Relaxed structures: F-43m TaRuSb(100) on Pm-3m KMnF3(100)

2 cells of TaRuSb(100) on 1 of KMnF3(100), with [001] along [011]; the film is strained by −4.4% and −4.4% in the plane and +4.4% along its normal. The learned potential PET-MAD placed the film on the substrate, for up to three pairs of terminations. DFT then relaxed up to 6 Å on each side of the interface, with the rest of the substrate held and the rest of the film rigid, and the same atoms of each slab alone.

The strained slab of F-43m TaRuSb(100) alone (16 Ru, 16 Sb and 16 Ta atoms), relaxed in r2SCAN+rVV10:
48
Lattice="5.8731 0 0 0 5.8731 0 0 0 38.4" pbc="T T F"
Ru 1.166 3.584 6.586
Sb 5.347 1.891 7.705
Sb 2.858 5.276 7.705
Ta 2.484 2.266 8.112
Ta 5.721 4.901 8.112
Ru 1.166 0.647 9.591
Ru 4.103 3.584 9.592
Sb 2.636 2.114 11.208
Ta 5.568 2.112 11.151
Ta 2.637 5.055 11.151
Sb 5.569 5.054 11.208
Ru 4.103 0.647 12.789
Ru 1.166 3.584 12.789
Ta 2.633 2.114 14.392
Sb 5.57 2.115 14.392
Sb 2.634 5.052 14.392
Ta 5.569 5.05 14.392
Ru 1.166 0.647 15.995
Ru 4.103 3.584 15.995
Sb 2.634 2.115 17.598
Ta 5.569 2.114 17.598
Ta 2.633 5.05 17.598
Sb 5.57 5.052 17.598
Ru 4.103 0.647 19.201
Ru 1.166 3.584 19.201
Ta 2.633 2.114 20.803
Sb 5.57 2.115 20.803
Sb 2.634 5.052 20.803
Ta 5.569 5.05 20.803
Ru 1.166 0.647 22.406
Ru 4.103 3.584 22.406
Sb 2.634 2.115 24.009
Ta 5.569 2.114 24.009
Ta 2.633 5.05 24.009
Sb 5.57 5.052 24.009
Ru 4.103 0.647 25.612
Ru 1.166 3.584 25.612
Ta 2.628 2.12 27.228
Sb 5.569 2.115 27.175
Ta 5.573 5.048 27.23
Sb 2.634 5.053 27.176
Ru 1.165 0.649 28.786
Ru 4.102 3.586 28.787
Ta 5.452 2 30.267
Ta 2.742 5.166 30.272
Sb 2.419 2.331 30.655
Sb 5.778 4.843 30.656
Ru 4.099 0.652 31.744

The interface (30 F, 10 K, 10 Mn, 16 Ru, 16 Sb and 16 Ta atoms), relaxed in r2SCAN+rVV10:
98
Lattice="5.8731 0 0 0 5.8731 0 0 0 60.48" pbc="T T F"
Mn 5.871 0.001 7.604
F 1.468 1.473 7.553
F 4.406 1.469 7.551
Mn 2.934 2.937 7.604
F 1.464 4.411 7.552
F 4.401 4.406 7.552
K 2.941 0.003 9.491
K 0 2.944 9.494
F 5.87 0 9.562
F 2.935 2.936 9.563
Mn 5.872 -0.001 11.537
F 1.467 1.47 11.533
F 4.403 1.468 11.533
Mn 2.934 2.935 11.537
F 1.468 4.409 11.532
F 4.407 4.403 11.533
F 0 0 13.505
K 2.937 0 13.505
K 0 2.937 13.505
F 2.937 2.937 13.505
Mn 0 0 15.581
F 1.468 1.468 15.581
F 4.405 1.468 15.581
Mn 2.937 2.937 15.581
F 1.468 4.405 15.581
F 4.405 4.405 15.581
F 0 0 17.657
K 2.937 0 17.657
K 0 2.937 17.657
F 2.937 2.937 17.657
Mn 0 0 19.734
F 1.468 1.468 19.734
F 4.405 1.468 19.734
Mn 2.937 2.937 19.734
F 1.468 4.405 19.734
F 4.405 4.405 19.734
F 0.004 0.001 21.795
K 2.938 0.004 21.75
K 0.003 2.94 21.75
F 2.936 2.944 21.755
F 1.483 1.485 23.78
F 4.403 1.486 23.782
Mn 2.942 2.945 23.773
F 1.483 4.406 23.795
F 4.401 4.404 23.787
Mn 0.005 0.008 23.869
K 2.945 0.02 25.738
K 0.013 2.944 25.738
F 2.941 2.936 25.838
F 0.004 0.021 25.875
Ru 2.972 2.98 27.943
Sb 1.278 1.289 29.117
Sb 4.664 4.674 29.113
Ta 4.273 1.683 29.519
Ta 1.673 4.283 29.518
Ru 2.973 0.047 30.978
Ru 0.037 2.984 30.978
Ta 1.502 1.512 32.537
Ta 4.445 4.456 32.536
Sb 4.444 1.513 32.601
Sb 1.502 4.455 32.601
Ru 0.037 0.048 34.178
Ru 2.974 2.984 34.178
Sb 1.505 1.516 35.781
Ta 4.44 1.514 35.781
Ta 1.504 4.451 35.781
Sb 4.441 4.452 35.781
Ru 2.974 0.048 37.384
Ru 0.037 2.984 37.384
Ta 1.504 1.514 38.987
Sb 4.441 1.516 38.987
Sb 1.505 4.452 38.987
Ta 4.44 4.451 38.987
Ru 0.037 0.048 40.59
Ru 2.974 2.984 40.59
Sb 1.505 1.516 42.192
Ta 4.44 1.514 42.192
Ta 1.504 4.451 42.192
Sb 4.441 4.452 42.192
Ru 2.974 0.048 43.795
Ru 0.037 2.984 43.795
Ta 1.504 1.514 45.398
Sb 4.441 1.516 45.398
Sb 1.505 4.452 45.398
Ta 4.44 4.451 45.398
Ru 0.037 0.048 47.001
Ru 2.974 2.984 47.001
Sb 1.504 1.516 48.564
Ta 4.436 1.52 48.617
Ta 1.507 4.449 48.619
Sb 4.441 4.453 48.565
Ru 2.973 0.05 50.175
Ru 0.036 2.986 50.176
Ta 1.386 1.401 51.656
Ta 4.549 4.567 51.661
Sb 4.226 1.731 52.044
Sb 1.713 4.243 52.045
Ru 0.034 0.053 53.133
